Relaxed structures from a DFT study of interstitial H in amorphous In-Ga oxide (In:Ga = 1:1)

They can include metastable forms and reference structures, such as a clean host or a free molecule. Learned potentials proposed many of the starting structures, and made any amorphous part.

A periodic cell (Ga36HIn36O108, charge +1), relaxed in HSE06:
181
Lattice="13.3057 0 0 0 13.3057 0 0 0 13.3057" pbc="T T T"
In 11.019 12.958 0.047
In 8.723 6.245 0.103
O 11.653 10.896 0.101
O 10.237 7.71 0.329
O 2.262 5.879 0.432
In 0.593 1.623 0.512
O 5.271 2.646 0.578
O 8.075 4.204 0.744
In 6.001 8.311 0.721
Ga 11.832 4.13 0.801
O 6.638 6.258 0.841
O 6.047 10.401 0.885
In 2.95 7.636 1.048
Ga 9.197 2.786 1.101
Ga 7.902 0.034 1.312
O 12.616 5.711 1.278
Ga 2.246 11.035 1.315
O 9.478 12.483 1.435
Ga 3.603 2.798 1.463
O 1.848 9.245 1.515
In 12.967 9.58 1.511
O 12.082 0.689 1.555
O 0.074 3.251 1.841
O 9.424 9.683 1.856
O 8.037 1.719 1.993
O 10.615 3.517 2.016
In 1.206 5.091 1.959
O 1.35 0.498 2.081
O 0.573 11.281 2.162
O 4.588 7.95 2.305
O 9.202 6.307 2.409
O 6.488 12.997 2.402
Ga 9.931 8.023 2.506
O 3.502 11.777 2.478
O 4.028 1.406 2.621
O 2.846 3.975 2.632
In 7.121 5.299 2.637
O 11.818 8.239 2.647
Ga 12.942 12.754 2.585
In 6.082 1.83 2.806
In 5.55 11.193 2.843
Ga 9.786 11.245 2.752
Ga 2.823 0.112 3.113
O 5.571 3.91 3.053
O 1.055 6.681 3.385
O 11.484 11.595 3.387
In 12.739 2.343 3.54
O 6.276 9.383 3.714
O 8.244 3.914 3.756
In 10.105 4.736 3.793
Ga 12.617 7.101 3.851
Ga 4.047 4.381 3.981
O 8.435 11.329 4.015
Ga 5.125 7.802 4.069
O 11.974 5.425 4.191
O 6.569 6.618 4.248
O 12.924 0.351 4.265
O 9.322 8.479 4.296
O 3.75 6.162 4.399
H 0.597 0.363 4.545
Ga 7.845 9.621 4.603
O 6.822 1.543 4.744
O 2.113 0.313 4.804
O 11.229 2.957 4.802
O 0.791 3.14 4.932
Ga 2.102 6.736 4.926
O 5.761 12.084 4.864
In 7.651 12.996 5.013
Ga 11.488 11.985 5.225
Ga 7.63 3.087 5.274
O 10.142 13.286 5.423
O 3.876 3.298 5.455
O 12.113 7.933 5.451
O 1.594 8.45 5.535
O 9.066 5.63 5.664
O 4.481 8.364 5.748
Ga 7.262 5.987 5.813
Ga 10.466 8.673 5.753
Ga 10.52 1.685 5.919
In 12.913 4.503 5.91
O 10.537 10.492 5.897
In 2.288 2.099 6.049
O 3.059 11.127 5.997
O 6.534 4.3 6.111
O 1.044 6.003 6.238
Ga 2.998 9.369 6.208
O 8.933 2.515 6.404
O 7.838 9.724 6.422
O 12.812 11.851 6.47
In 4.715 12.224 6.561
In 1.514 12.467 6.648
In 0.188 7.846 7.054
O 7.852 12.823 7.097
O 0.845 1.133 7.234
In 4.806 3.962 7.225
O 11.586 5.485 7.239
O 3.318 0.285 7.252
Ga 9.837 5.966 7.271
O 9.737 7.831 7.304
In 9.214 11.279 7.269
O 6.845 6.871 7.396
O 11.246 2.091 7.601
O 3.783 5.716 7.667
In 4.679 7.525 7.756
O 0.282 3.918 7.975
Ga 7.657 8.682 7.971
O 2.905 8.781 8.008
O 3.093 3.023 8.099
Ga 13.009 2.144 8.203
O 12.27 9.15 8.203
O 1.151 11.054 8.204
Ga 12.526 11.058 8.251
In 9.419 2.791 8.414
O 5.606 11.881 8.402
O 5.839 9.057 8.452
O 9.064 4.899 8.63
O 10.811 11.766 8.579
In 2.129 4.901 8.673
Ga 6.953 13.258 8.689
O 5.479 1.183 8.813
Ga 12.336 5.459 8.918
O 0.57 6.537 8.869
O 8.834 9.99 8.883
O 5.997 4.157 8.997
In 3.405 1.184 9.15
O 7.879 1.695 9.161
Ga 2.105 9.92 9.244
In 10.443 8.498 9.266
In 7.215 5.783 9.439
Ga 5.282 10.461 9.485
O 8.173 7.701 9.634
Ga 6.278 2.544 9.743
O 11.012 6.552 9.81
O 12.992 1.419 9.879
O 3.539 10.673 10.148
O 12.085 4.147 10.191
O 7.797 12.652 10.223
O 2.851 6.531 10.323
In 9.643 11.488 10.349
O 12.969 11.626 10.264
O 9.855 2.779 10.499
O 5.75 6.979 10.46
O 1.057 9.043 10.492
O 2.269 13.255 10.488
Ga 1.195 7.237 10.551
O 1.805 3.929 10.674
Ga 0.423 13.223 10.68
In 10.037 4.896 10.786
O 4.167 2.151 10.947
Ga 6.998 8.302 10.969
O 10.788 9.613 11.013
O 6.232 9.981 10.969
In 8.556 1.097 11.329
In 11.541 1.888 11.328
O 10.42 13.267 11.318
Ga 0.184 4.356 11.385
O 6.827 2.488 11.526
O 8.017 5.318 11.45
Ga 4.257 6.566 11.49
Ga 3.18 11.934 11.51
O 0.129 6.175 11.609
In 12.781 10.127 11.624
Ga 3.211 3.494 11.787
O 4.547 4.787 12.024
O 4.848 12.531 11.977
O 8.717 11.103 12.218
O 13.002 0.466 12.322
In 5.364 1.155 12.424
In 6.67 11.401 12.423
O 12.716 3.222 12.643
O 7.729 8.228 12.659
In 6.446 4.265 12.756
O 10.654 5.161 12.783
O 4.336 7.865 12.776
O 7.231 0.145 12.9
O 2.087 11.468 12.854
O 9.893 1.757 13.039
In 12.036 6.87 13.003
O 13.068 8.623 12.993
In 9.762 9.623 13.041
O 2.47 2.635 13.302

A periodic cell (Ga36HIn36O108, charge -1), relaxed in r2SCAN:
181
Lattice="13.3057 0 0 0 13.3057 0 0 0 13.3057" pbc="T T T"
O 2.343 2.732 0.106
In 8.74 6.208 0.068
O 11.618 10.84 0.077
O 10.255 7.681 0.322
O 2.218 5.836 0.469
In 0.505 1.597 0.563
O 5.246 2.641 0.591
O 8.046 4.184 0.709
In 5.996 8.32 0.703
O 6.65 6.28 0.808
O 6.039 10.409 0.845
Ga 11.843 4.088 0.865
In 2.906 7.608 1.048
Ga 9.168 2.761 1.06
Ga 7.88 0 1.295
O 12.601 5.692 1.33
Ga 2.239 11.007 1.311
O 9.451 12.447 1.417
O 12.05 0.586 1.475
Ga 3.577 2.831 1.489
In 12.915 9.635 1.505
O 1.821 9.234 1.581
O 9.313 9.621 1.818
O 8.033 1.687 1.978
O 0.001 3.214 1.958
O 10.553 3.499 1.988
In 1.19 5.018 2.022
O 0.562 11.361 2.087
O 4.562 7.943 2.289
O 6.417 13.005 2.327
O 1.222 0.704 2.351
O 9.222 6.271 2.387
Ga 9.91 7.995 2.486
O 3.463 11.81 2.453
O 4 1.388 2.569
In 7.156 5.304 2.608
O 11.8 8.233 2.611
O 2.877 3.987 2.719
Ga 9.717 11.179 2.715
Ga 12.807 12.711 2.656
In 6.054 1.824 2.753
In 5.524 11.207 2.829
O 5.591 3.921 3.01
Ga 2.797 0.132 3.162
O 11.428 11.422 3.325
O 1.082 6.669 3.403
In 13.121 2.086 3.725
O 8.294 3.888 3.684
O 6.238 9.393 3.685
In 10.184 4.659 3.769
Ga 12.634 7.128 3.821
O 8.347 11.335 3.951
Ga 4.128 4.36 4.051
Ga 5.117 7.798 4.051
O 11.998 5.466 4.223
O 6.647 6.713 4.175
O 12.678 0.156 4.344
O 9.313 8.489 4.275
O 3.811 6.156 4.436
Ga 7.815 9.621 4.573
O 6.776 1.552 4.715
O 2.412 0.311 4.914
O 11.432 2.946 4.854
Ga 2.138 6.7 4.942
O 5.735 12.115 4.861
O 1.013 3.222 4.952
In 7.655 13.021 5.04
Ga 7.588 3.117 5.185
Ga 11.486 12.099 5.151
O 10.021 0.012 5.42
O 12.138 8.014 5.396
O 3.998 3.241 5.499
O 9.124 5.614 5.615
O 1.586 8.399 5.55
Ga 7.317 6.026 5.736
O 4.484 8.377 5.736
Ga 10.49 8.753 5.705
O 6.438 4.403 5.814
O 10.488 10.568 5.819
Ga 10.516 1.722 5.9
In 12.945 4.464 5.889
O 2.989 11.111 5.943
In 2.377 2.077 6.139
Ga 2.974 9.361 6.211
O 8.905 2.576 6.317
O 1.154 5.924 6.291
O 7.803 9.757 6.387
O 12.737 11.798 6.482
In 4.598 12.293 6.515
In 1.401 12.491 6.524
O 0.705 1.16 7.092
In 0.139 7.748 7.051
O 7.794 12.838 7.133
O 11.749 5.739 7.199
Ga 9.944 6.018 7.178
O 9.738 7.876 7.246
In 9.202 11.319 7.242
In 4.966 3.884 7.267
O 6.902 6.887 7.331
O 3.196 0.246 7.385
O 11.127 2.115 7.63
In 4.709 7.506 7.725
O 3.946 5.633 7.758
Ga 7.683 8.683 7.918
O 0.213 3.9 7.973
O 2.932 8.757 8.007
O 3.096 2.999 8.086
Ga 12.913 2.116 8.161
O 12.252 9.118 8.187
O 1.138 11.033 8.164
Ga 12.512 11.028 8.237
In 9.199 2.849 8.37
O 6.826 3.941 8.423
O 5.515 11.872 8.375
O 5.871 9.023 8.453
In 2.166 4.88 8.636
O 9.304 4.99 8.605
O 10.793 11.763 8.569
Ga 6.866 13.231 8.733
O 5.435 1.211 8.839
O 8.821 9.984 8.848
Ga 12.37 5.424 8.925
O 0.621 6.492 8.888
O 7.859 1.565 9.238
Ga 2.088 9.908 9.211
In 3.375 1.175 9.252
In 7.311 5.747 9.346
In 10.444 8.467 9.251
Ga 5.267 10.434 9.456
O 8.213 7.677 9.598
Ga 6.206 2.677 9.703
O 12.968 1.384 9.835
H 4.96 3.712 9.885
O 11.135 6.583 9.893
O 12.107 4.117 10.22
O 3.532 10.591 10.157
O 12.906 11.581 10.242
O 2.883 6.524 10.305
In 9.607 11.468 10.322
O 7.661 12.523 10.27
O 5.789 6.87 10.434
O 2.202 13.123 10.447
O 9.808 2.804 10.458
O 1.045 9.016 10.471
Ga 1.22 7.211 10.559
O 1.806 3.906 10.664
Ga 0.375 13.178 10.653
In 10.081 4.899 10.772
Ga 7.003 8.245 10.921
O 6.212 9.911 10.946
O 10.757 9.585 11
O 3.873 1.912 11.195
In 8.506 1.095 11.29
In 11.506 1.899 11.283
O 10.382 13.264 11.25
Ga 0.203 4.328 11.421
O 8.027 5.292 11.4
O 6.765 2.47 11.514
Ga 4.272 6.527 11.483
Ga 3.157 11.877 11.493
O 0.186 6.146 11.65
In 12.768 10.074 11.609
Ga 3.154 3.463 11.853
O 4.831 12.468 11.949
O 4.473 4.773 12.129
O 8.748 11.135 12.239
O 12.977 0.452 12.287
In 6.681 11.401 12.33
In 5.335 1.107 12.451
O 7.76 8.221 12.607
O 12.707 3.2 12.678
In 6.416 4.236 12.723
O 10.665 5.136 12.79
O 4.318 7.842 12.761
O 2.061 11.415 12.845
O 7.22 0.142 12.882
O 9.871 1.738 12.998
In 12.063 6.839 13.017
O 13.112 8.599 13.009
In 9.706 9.559 13
In 10.974 12.904 13.288

A periodic cell (Ga36HIn36O108, charge -1), relaxed in HSE06:
181
Lattice="13.3057 0 0 0 13.3057 0 0 0 13.3057" pbc="T T T"
O 2.34 2.727 0.12
In 8.722 6.211 0.059
O 11.611 10.833 0.062
O 10.238 7.674 0.306
O 2.204 5.878 0.48
In 0.508 1.595 0.57
O 5.237 2.605 0.577
O 8.025 4.195 0.694
In 5.996 8.314 0.711
Ga 11.839 4.079 0.855
O 6.678 6.312 0.852
O 6.039 10.394 0.869
Ga 9.152 2.772 1.038
In 2.916 7.628 1.059
Ga 7.874 0.01 1.279
O 12.602 5.676 1.303
Ga 2.235 11.025 1.322
O 9.439 12.446 1.408
O 12.06 0.566 1.459
Ga 3.583 2.816 1.491
O 1.817 9.248 1.546
In 12.923 9.625 1.483
O 9.335 9.628 1.813
O 8.008 1.699 1.943
O -0.001 3.211 1.957
O 10.534 3.512 1.964
In 1.187 5.024 2.002
O 0.544 11.352 2.083
O 1.224 0.701 2.348
O 4.558 7.965 2.297
O 6.414 13.005 2.314
O 9.232 6.279 2.395
Ga 9.912 8.001 2.487
O 3.458 11.813 2.48
O 4.003 1.397 2.601
In 7.148 5.306 2.616
O 11.805 8.235 2.598
O 2.872 3.992 2.695
Ga 9.713 11.188 2.715
Ga 12.802 12.708 2.661
In 6.056 1.818 2.764
In 5.525 11.224 2.845
O 5.584 3.916 3.003
Ga 2.792 0.141 3.178
O 11.413 11.443 3.338
O 1.064 6.675 3.38
In 13.132 2.09 3.725
O 8.296 3.904 3.683
In 10.179 4.676 3.743
O 6.228 9.421 3.714
Ga 12.623 7.13 3.819
Ga 4.112 4.368 4.03
O 8.354 11.345 3.961
Ga 5.117 7.812 4.051
O 11.979 5.472 4.216
O 6.63 6.71 4.177
O 12.667 0.175 4.332
O 9.311 8.511 4.271
O 3.786 6.159 4.427
Ga 7.815 9.637 4.583
O 6.828 1.555 4.699
O 11.438 2.952 4.828
O 2.384 0.325 4.923
Ga 2.116 6.718 4.915
O 5.749 12.143 4.874
O 0.996 3.201 4.983
In 7.675 13.024 5.057
Ga 7.611 3.127 5.191
Ga 11.484 12.11 5.159
O 10.03 0.029 5.41
O 12.124 8.013 5.391
O 3.972 3.272 5.496
O 1.586 8.417 5.542
O 9.107 5.618 5.622
Ga 7.308 6.027 5.736
O 4.466 8.379 5.729
Ga 10.479 8.752 5.709
O 6.442 4.398 5.803
O 10.497 10.569 5.843
Ga 10.532 1.735 5.874
In 12.935 4.466 5.878
O 3.003 11.124 5.967
In 2.386 2.079 6.151
O 1.085 5.966 6.233
Ga 2.967 9.373 6.209
O 8.932 2.593 6.322
O 7.816 9.744 6.398
O 12.748 11.823 6.482
In 4.62 12.282 6.53
In 1.419 12.502 6.545
In 0.137 7.76 7.028
O 7.829 12.829 7.136
O 0.761 1.156 7.151
In 4.937 3.944 7.235
O 11.715 5.664 7.196
Ga 9.924 5.994 7.191
O 9.75 7.856 7.246
O 6.877 6.893 7.321
In 9.207 11.295 7.263
O 3.242 0.258 7.379
O 11.168 2.111 7.602
In 4.696 7.518 7.702
O 3.9 5.662 7.762
Ga 7.668 8.672 7.927
O 0.251 3.903 7.974
O 2.934 8.773 8.001
O 3.131 3.005 8.104
Ga 12.941 2.126 8.174
O 12.263 9.111 8.176
O 1.137 11.033 8.16
Ga 12.517 11.026 8.223
In 9.275 2.82 8.369
O 6.712 3.991 8.425
O 5.558 11.857 8.363
O 5.857 9.011 8.464
O 9.26 4.953 8.605
O 10.798 11.734 8.583
In 2.178 4.857 8.698
Ga 6.898 13.239 8.727
O 5.456 1.17 8.915
Ga 12.378 5.427 8.91
O 0.629 6.489 8.874
O 8.83 9.96 8.852
O 7.866 1.619 9.211
In 10.447 8.463 9.234
Ga 2.087 9.913 9.212
In 3.398 1.174 9.252
In 7.288 5.743 9.36
Ga 5.267 10.437 9.455
O 8.183 7.665 9.591
Ga 6.216 2.677 9.699
O 12.954 1.377 9.841
O 11.103 6.567 9.843
H 4.967 3.682 9.999
O 3.531 10.605 10.147
O 12.113 4.13 10.204
O 7.743 12.561 10.233
O 2.869 6.5 10.342
In 9.618 11.455 10.33
O 12.933 11.578 10.252
O 2.212 13.122 10.43
O 9.85 2.782 10.452
O 5.782 6.86 10.463
O 1.048 9.011 10.466
Ga 1.211 7.207 10.551
O 1.805 3.904 10.695
Ga 0.388 13.183 10.656
In 10.08 4.886 10.758
Ga 6.987 8.245 10.921
O 6.217 9.922 10.94
O 10.757 9.57 10.986
O 3.853 1.88 11.218
In 8.523 1.085 11.274
In 11.517 1.874 11.306
O 10.394 13.242 11.283
Ga 0.189 4.334 11.419
O 8.025 5.272 11.393
O 6.79 2.438 11.517
Ga 4.269 6.512 11.508
Ga 3.169 11.889 11.49
O 0.159 6.153 11.634
In 12.749 10.062 11.587
Ga 3.162 3.441 11.868
O 4.851 12.453 11.943
O 4.474 4.762 12.169
O 8.723 11.087 12.213
O 13.001 0.468 12.288
In 5.353 1.088 12.428
In 6.67 11.367 12.371
O 7.741 8.213 12.602
O 12.699 3.202 12.674
In 6.418 4.191 12.699
O 10.652 5.147 12.768
O 4.325 7.831 12.779
O 7.224 0.107 12.864
O 2.103 11.457 12.867
O 9.856 1.742 12.987
In 12.047 6.834 13.019
O 13.075 8.599 12.992
In 9.711 9.554 12.999
In 10.977 12.888 13.299

A periodic cell (Ga36HIn36O108, charge -1), relaxed in r2SCAN:
181
Lattice="13.3057 0 0 0 13.3057 0 0 0 13.3057" pbc="T T T"
In 8.736 6.262 0.097
O 11.641 10.911 0.116
In 11.04 12.996 0.052
O 10.244 7.728 0.337
In 0.701 1.636 0.492
O 5.352 2.689 0.703
In 5.986 8.367 0.737
O 8.1 4.225 0.794
O 6.655 6.301 0.849
Ga 11.954 4.085 0.858
O 6.052 10.468 0.871
Ga 9.236 2.811 1.134
O 12.715 5.719 1.207
In 2.92 7.502 1.188
Ga 7.919 0.064 1.33
Ga 2.284 10.993 1.296
O 9.484 12.483 1.427
Ga 3.591 2.664 1.458
In 1.447 5.262 1.531
O 1.864 9.233 1.541
In 12.972 9.609 1.541
O 12.11 0.702 1.592
O 9.338 9.661 1.849
O 0.151 3.253 1.857
O 8.12 1.727 2.075
O 10.689 3.486 2.076
O 0.62 11.324 2.133
O 1.319 0.602 2.248
O 4.611 8.012 2.348
O 9.226 6.312 2.43
O 3.537 11.795 2.417
Ga 9.937 8.038 2.515
O 6.55 13.027 2.487
O 2.846 3.949 2.552
O 11.819 8.225 2.643
O 4.082 1.4 2.705
In 7.164 5.358 2.659
Ga 9.765 11.222 2.734
Ga 12.971 12.745 2.668
In 6.128 1.884 2.809
In 5.574 11.216 2.856
Ga 2.854 0.096 3.133
O 5.64 3.971 3.097
O 11.487 11.44 3.317
In 12.624 2.13 3.395
O 1.044 6.597 3.446
O 6.289 9.399 3.731
O 8.275 3.915 3.762
In 10.116 4.762 3.806
Ga 12.645 7.097 3.84
Ga 4.073 4.411 3.914
H 1.457 3.512 4.022
O 8.408 11.336 3.99
Ga 5.137 7.831 4.111
O 11.955 5.448 4.241
O 12.685 0.24 4.322
O 6.613 6.67 4.282
O 9.336 8.484 4.31
O 3.776 6.171 4.381
Ga 7.862 9.635 4.61
O 0.915 3.09 4.716
O 6.777 1.582 4.795
O 2.497 0.223 4.9
O 11.394 2.958 4.918
O 5.748 12.082 4.895
Ga 2.104 6.652 4.951
In 7.64 13.021 5.007
Ga 11.517 12.104 5.114
Ga 7.63 3.112 5.279
O 3.859 3.347 5.398
O 12.122 7.955 5.44
O 10.04 13.304 5.387
O 1.596 8.337 5.634
O 9.097 5.649 5.682
Ga 7.289 6.027 5.849
O 4.511 8.338 5.81
Ga 10.495 8.742 5.757
O 10.519 10.562 5.84
Ga 10.528 1.667 5.937
In 12.855 4.434 5.883
O 3.001 11.057 5.961
In 2.406 1.988 6.057
O 6.563 4.337 6.129
O 1.115 5.818 6.281
Ga 2.999 9.31 6.255
O 8.966 2.579 6.386
O 7.829 9.771 6.425
O 12.75 11.795 6.454
In 4.596 12.262 6.527
In 1.415 12.45 6.494
O 0.72 1.15 6.997
In 0.123 7.741 7.078
O 7.859 12.905 7.123
In 4.825 3.96 7.205
In 9.228 11.346 7.244
O 11.666 5.645 7.293
Ga 9.88 6.012 7.281
O 9.723 7.879 7.306
O 3.18 0.202 7.388
O 6.871 6.893 7.437
O 3.777 5.707 7.648
O 11.168 1.985 7.664
O 0.18 3.816 7.853
In 4.681 7.508 7.883
O 3.081 2.968 7.964
Ga 7.667 8.725 7.968
Ga 12.967 2.051 8.148
O 2.936 8.792 8.072
O 12.231 9.137 8.202
Ga 12.515 11.044 8.233
O 1.131 11.073 8.174
In 9.348 2.789 8.429
O 5.578 11.919 8.368
In 2.039 4.836 8.481
O 5.855 9.088 8.471
O 9.109 4.929 8.634
O 10.819 11.803 8.582
Ga 6.904 0.002 8.693
O 5.427 1.248 8.742
O 0.586 6.522 8.86
O 8.818 10.051 8.881
O 5.995 4.192 9.002
Ga 12.329 5.477 9.03
In 3.363 1.221 9.2
O 7.798 1.737 9.225
Ga 2.083 9.964 9.237
In 10.418 8.523 9.292
In 7.254 5.794 9.46
Ga 5.271 10.511 9.468
O 8.204 7.742 9.652
O 13.006 1.359 9.832
Ga 6.13 2.58 9.827
O 11.017 6.585 9.905
O 3.528 10.705 10.145
O 12.171 4.16 10.292
O 2.91 6.607 10.337
In 9.631 11.537 10.346
O 12.959 11.607 10.264
O 7.722 12.672 10.256
O 1.813 3.841 10.383
O 5.763 7.025 10.442
O 9.841 2.793 10.504
Ga 1.242 7.261 10.529
O 1.037 9.065 10.472
O 2.256 13.289 10.541
Ga 0.414 13.194 10.701
In 10.078 4.876 10.841
O 4.216 2.313 10.87
Ga 7.005 8.361 10.961
O 10.771 9.641 11.032
O 6.203 10.024 10.975
O 10.408 0.01 11.303
In 11.57 1.921 11.286
In 8.504 1.14 11.371
Ga 0.403 4.355 11.537
O 8.027 5.326 11.467
Ga 4.293 6.6 11.51
Ga 3.165 11.948 11.518
O 6.777 2.515 11.586
O 0.152 6.223 11.567
In 12.789 10.132 11.655
Ga 3.092 3.58 11.796
O 4.826 12.593 11.936
O 4.542 4.828 12.088
O 8.718 11.166 12.227
O 13.013 0.435 12.343
In 6.666 11.493 12.389
In 5.19 1.232 12.498
O 12.654 3.14 12.652
O 7.734 8.277 12.653
In 6.437 4.284 12.814
O 10.641 5.155 12.846
O 4.299 7.847 12.85
O 2.061 11.433 12.835
O 1.757 4.341 12.9
In 12.019 6.866 12.945
O 7.163 0.212 12.957
O 13.068 8.626 13.021
In 9.734 9.643 13.039
O 9.86 1.753 13.07
O 2.822 1.979 13.226

A periodic cell (Ga36HIn36O108, charge -1), relaxed in HSE06:
181
Lattice="13.3057 0 0 0 13.3057 0 0 0 13.3057" pbc="T T T"
In 8.675 6.307 0.029
In 11.046 12.967 0.021
O 11.629 10.885 0.088
O 10.21 7.767 0.399
In 0.66 1.539 0.546
O 5.301 2.661 0.656
O 8.025 4.264 0.736
In 5.973 8.38 0.708
O 6.65 6.368 0.859
O 6.041 10.467 0.875
Ga 12.056 3.954 1.022
Ga 9.189 2.87 1.059
O 12.728 5.638 1.186
In 2.951 7.522 1.183
Ga 7.922 0.105 1.301
Ga 2.285 11.009 1.315
O 9.48 12.514 1.418
Ga 3.567 2.648 1.477
In 1.49 5.317 1.524
O 1.883 9.241 1.504
In 13.019 9.531 1.525
O 12.137 0.583 1.555
O 9.292 9.707 1.84
O 0.165 3.136 1.949
O 8.071 1.781 1.999
O 10.58 3.598 2.01
O 0.589 11.289 2.099
O 4.615 8.057 2.342
O 1.303 0.643 2.389
O 9.172 6.361 2.425
O 6.547 13.043 2.446
Ga 9.915 8.075 2.464
O 3.519 11.801 2.465
O 2.837 3.957 2.572
In 7.128 5.383 2.625
O 11.806 8.221 2.642
O 4.088 1.404 2.727
Ga 9.72 11.252 2.727
Ga 12.839 12.613 2.677
In 6.125 1.896 2.808
In 5.575 11.252 2.855
O 5.622 3.981 3.061
Ga 2.87 0.102 3.2
O 1.001 6.661 3.412
O 11.428 11.413 3.352
In 13.085 1.952 3.6
O 8.264 3.975 3.739
In 10.075 4.865 3.711
O 6.266 9.454 3.763
Ga 4.08 4.431 3.918
Ga 12.6 7.085 3.86
O 8.395 11.371 4.013
H 1.661 3.565 4.088
Ga 5.133 7.872 4.1
O 11.918 5.425 4.225
O 6.566 6.67 4.272
O 9.32 8.521 4.28
O 12.79 0.058 4.365
O 3.732 6.181 4.38
Ga 7.856 9.661 4.612
O 6.855 1.605 4.764
O 1.126 3.155 4.79
O 11.681 2.821 4.936
Ga 2.058 6.694 4.912
O 5.719 12.156 4.894
O 2.548 0.26 4.969
In 7.631 13.032 5.034
Ga 11.521 12.053 5.174
Ga 7.695 3.138 5.262
O 3.93 3.362 5.417
O 10.104 13.3 5.421
O 12.081 7.932 5.454
O 1.574 8.372 5.638
O 9.094 5.698 5.663
Ga 10.455 8.72 5.745
Ga 7.293 6.036 5.821
O 4.471 8.374 5.784
Ga 10.642 1.662 5.914
In 12.863 4.413 5.869
O 10.524 10.535 5.876
O 2.972 11.093 5.993
O 6.607 4.334 6.136
In 2.514 2.002 6.156
O 1.015 5.885 6.201
O 9.095 2.638 6.301
Ga 2.965 9.344 6.26
O 7.845 9.76 6.426
O 12.76 11.782 6.517
In 4.569 12.284 6.53
In 1.401 12.49 6.536
O 0.75 1.203 6.989
In 0.11 7.73 7.065
O 7.881 12.877 7.115
In 4.836 4.046 7.19
O 11.617 5.494 7.26
Ga 9.874 5.99 7.286
O 9.724 7.86 7.298
In 9.242 11.326 7.266
O 3.202 0.239 7.448
O 6.833 6.898 7.404
O 11.216 1.993 7.666
O 3.756 5.744 7.676
In 4.681 7.546 7.815
O 0.237 3.856 7.9
O 3.149 3.001 8.026
Ga 7.667 8.72 7.966
O 2.949 8.819 8.071
Ga 13.005 2.085 8.169
O 12.263 9.118 8.223
O 1.147 11.101 8.221
Ga 12.532 11.026 8.271
O 5.598 11.899 8.329
In 9.399 2.788 8.37
O 5.858 9.088 8.47
In 2.105 4.843 8.645
O 9.043 4.901 8.598
O 10.823 11.765 8.607
Ga 6.925 13.284 8.681
O 0.573 6.497 8.845
O 5.438 1.171 8.892
O 8.832 10.024 8.88
O 5.964 4.188 8.991
Ga 12.357 5.375 8.968
O 7.823 1.752 9.094
In 3.38 1.245 9.274
In 10.432 8.497 9.266
Ga 2.089 9.965 9.258
In 7.206 5.802 9.429
Ga 5.266 10.517 9.454
O 8.167 7.725 9.627
O 10.983 6.521 9.732
O 12.995 1.343 9.829
Ga 6.235 2.575 9.755
O 3.536 10.707 10.157
O 7.797 12.706 10.216
O 12.153 4.136 10.313
In 9.643 11.521 10.349
O 12.961 11.584 10.299
O 2.831 6.519 10.368
O 5.709 7.034 10.414
O 9.84 2.781 10.461
O 1.767 3.788 10.452
Ga 1.178 7.24 10.527
O 1.049 9.049 10.488
O 2.249 13.27 10.541
Ga 0.407 13.185 10.702
In 10.025 4.89 10.758
Ga 6.967 8.359 10.924
O 4.148 2.292 10.968
O 10.762 9.593 11.018
O 6.213 10.044 10.954
O 10.422 0.002 11.311
In 8.543 1.134 11.345
In 11.575 1.954 11.287
O 7.933 5.302 11.403
O 6.798 2.487 11.527
Ga 4.261 6.582 11.496
Ga 3.181 11.959 11.526
Ga 0.36 4.367 11.59
O 0.073 6.225 11.559
In 12.756 10.081 11.644
Ga 3.042 3.549 11.872
O 4.846 12.583 11.944
O 4.513 4.824 12.1
O 8.709 11.139 12.203
O 13.005 0.454 12.324
In 6.666 11.47 12.408
In 5.248 1.217 12.454
O 7.707 8.27 12.605
O 12.617 3.149 12.71
In 6.41 4.261 12.738
O 10.496 5.31 12.707
O 4.289 7.841 12.828
O 7.187 0.193 12.917
O 1.735 4.407 12.921
O 2.107 11.489 12.875
O 9.835 1.78 13.035
In 11.957 6.816 12.989
O 13.018 8.576 13.013
In 9.749 9.658 13.042
O 2.695 2.001 13.302
